Relaxed crystal structures

Ag3Sn2Ge3P6 (I-43m), relaxed in r2SCAN+rVV10:
{"group": "I-43m", "cell": {"a": 10.49}, "sites": [["Ag", "12e", 0.1939, 0, 0], ["Ge", "12d", 0.25, 0.5, 0], ["Sn", "8c", 0.2944, 0.2944, 0.2944], ["P", "24g", 0.1252, 0.1252, 0.3651]]}

Ag3Sn2Ge3P6 (I-43m), relaxed in r2SCANh:
{"group": "I-43m", "cell": {"a": 10.534}, "sites": [["Ag", "12e", 0.1941, 0, 0], ["Ge", "12d", 0.25, 0.5, 0], ["Sn", "8c", 0.2929, 0.2929, 0.2929], ["P", "24g", 0.1254, 0.1254, 0.3665]]}

Ag3Sn2Si3P6 (I-43m), relaxed in r2SCAN+rVV10:
{"group": "I-43m", "cell": {"a": 10.362}, "sites": [["Ag", "12e", 0.1963, 0, 0], ["Si", "12d", 0.25, 0.5, 0], ["Sn", "8c", 0.2953, 0.2953, 0.2953], ["P", "24g", 0.1256, 0.1256, 0.3724]]}

Au3Sn2Si3P6 (I-43m), relaxed in r2SCAN+rVV10:
{"group": "I-43m", "cell": {"a": 10.297}, "sites": [["Au", "12e", 0.202, 0, 0], ["Si", "12d", 0.25, 0.5, 0], ["Sn", "8c", 0.2986, 0.2986, 0.2986], ["P", "24g", 0.1258, 0.1258, 0.37]]}

Ag3Sn5P6 (I-43m), relaxed in r2SCAN+rVV10:
{"group": "I-43m", "cell": {"a": 10.862}, "sites": [["Ag", "12e", 0.187, 0, 0], ["Sn", "12d", 0.25, 0.5, 0], ["Sn", "8c", 0.2881, 0.2881, 0.2881], ["P", "24g", 0.1226, 0.1226, 0.35]]}

Au3Sn5P6 (I-43m), relaxed in r2SCAN+rVV10:
{"group": "I-43m", "cell": {"a": 10.792}, "sites": [["Au", "12e", 0.1908, 0, 0], ["Sn", "12d", 0.25, 0.5, 0], ["Sn", "8c", 0.2896, 0.2896, 0.2896], ["P", "24g", 0.1215, 0.1215, 0.3473]]}

Cu3Sn2Si3P6 (I-43m), relaxed in r2SCAN+rVV10:
{"group": "I-43m", "cell": {"a": 9.985}, "sites": [["Cu", "12e", 0.1878, 0, 0], ["Si", "12d", 0.25, 0.5, 0], ["Sn", "8c", 0.2997, 0.2997, 0.2997], ["P", "24g", 0.1203, 0.1203, 0.3597]]}

Au3Sn4SiP6 (I-42m), relaxed in r2SCAN+rVV10:
{"group": "I-42m", "cell": {"a": 10.549, "c": 10.764}, "sites": [["Au", "4e", 0, 0, 0.1886], ["Au", "8f", 0.1979, 0, 0], ["Si", "4d", 0, 0.5, 0.25], ["Sn", "8g", 0.2571, 0, 0.5], ["Sn", "8i", 0.2929, 0.2929, 0.2949], ["P", "8i", 0.1229, 0.1229, 0.3514], ["P", "16j", 0.357, 0.1116, 0.1347]]}

Au6Sn7Si3P12 (R3), relaxed in r2SCAN+rVV10:
{"group": "R3", "cell": {"a": 14.932, "c": 9.112}, "sites": [["Au", "9b", 0.0761, 0.1298, 0.1307], ["Au", "9b", 0.9371, 0.8699, 0.8657], ["Si", "9b", 0.2555, 0.2532, 0.4924], ["Sn", "9b", 0.0003, 0.246, 0.4957], ["Sn", "3a", 0, 0, 0.5898], ["Sn", "9b", 0.1984, 0.3909, 0.798], ["P", "9b", 0.0932, 0.1556, 0.4031], ["P", "9b", 0.1692, 0.3195, 0.069], ["P", "9b", 0.0001, 0.7525, 0.7429], ["P", "9b", 0.7611, 0.7682, 0.7688]]}

Ag3Au3Sn10P12 (R3m), relaxed in r2SCAN+rVV10:
{"group": "R3m", "cell": {"a": 15.263, "c": 9.437}, "sites": [["Au", "9b", 0.0634, 0.1268, 0.1267], ["Ag", "9b", 0.9362, 0.8724, 0.8803], ["Sn", "18c", 0.2514, 0.2507, 0.4922], ["Sn", "3a", 0, 0, 0.5718], ["Sn", "9b", 0.192, 0.384, 0.8007], ["P", "9b", 0.0754, 0.1508, 0.3903], ["P", "9b", 0.1551, 0.3102, 0.0617], ["P", "18c", 0.0053, 0.7675, 0.7574]]}

Au6Sn7Si3P12 (C2), relaxed in r2SCAN+rVV10:
{"group": "I2", "cell": {"a": 10.424, "b": 10.556, "c": 10.642, "beta": 89.84}, "sites": [["Au", "2a", 0, 0.196, 0], ["Au", "2a", 0, 0.7991, 0], ["Au", "4c", 0.1996, 0.9913, 1.0031], ["Au", "4c", -0.0037, 0.0035, 0.1915], ["Si", "4c", 0.0021, 0.4935, 0.2537], ["Si", "2b", 0.5, 0.7553, 0], ["Sn", "2b", 0.5, 0.2402, 0], ["Sn", "4c", 0.2533, 0.0021, 0.5013], ["Sn", "4c", 0.2936, 0.2928, 0.2974], ["Sn", "4c", 0.7044, 0.7035, 0.2946], ["P", "4c", 0.1128, 0.1347, 0.3638], ["P", "4c", 0.8766, 0.8745, 0.3488], ["P", "4c", 0.3537, 0.109, 0.1356], ["P", "4c", 0.3677, 0.8739, 0.8769], ["P", "4c", 0.1155, 0.3564, 0.133], ["P", "4c", 0.8902, 0.6374, 0.1387]]}

Au6Sn7Si3P12 (Cmm2), relaxed in r2SCAN+rVV10:
{"group": "Cmm2", "cell": {"a": 14.914, "b": 14.909, "c": 10.524}, "sites": [["Au", "2a", 0, 0, 0.194], ["Au", "2a", 0, 0, 0.823], ["Au", "8f", 0.1036, 0.0994, 0.0099], ["Au", "2b", 0, 0.5, 0.7149], ["Au", "2b", 0, 0.5, 0.3051], ["Au", "8f", 0.5955, 0.0973, 0.5064], ["Si", "8f", 0.3777, 0.1233, 0.0133], ["Si", "4c", 0.25, 0.25, 0.2513], ["Sn", "8f", 0.1269, 0.1266, 0.5063], ["Sn", "4c", 0.25, 0.25, 0.7673], ["Sn", "4d", 0.2969, 0, 0.2985], ["Sn", "4e", 0, 0.2995, 0.7193], ["Sn", "4d", 0.7922, 0, 0.8103], ["Sn", "4e", 0, 0.7921, 0.2069], ["P", "4d", 0.1236, 0, 0.3506], ["P", "4e", 0, 0.1261, 0.6634], ["P", "8f", 0.2491, 0.1228, 0.1298], ["P", "8f", 0.1112, 0.2491, 0.8988], ["P", "4d", 0.6238, 0, 0.8851], ["P", "4e", 0, 0.6219, 0.1415], ["P", "8f", 0.7336, 0.1119, 0.636], ["P", "8f", 0.6234, 0.2353, 0.3704]]}
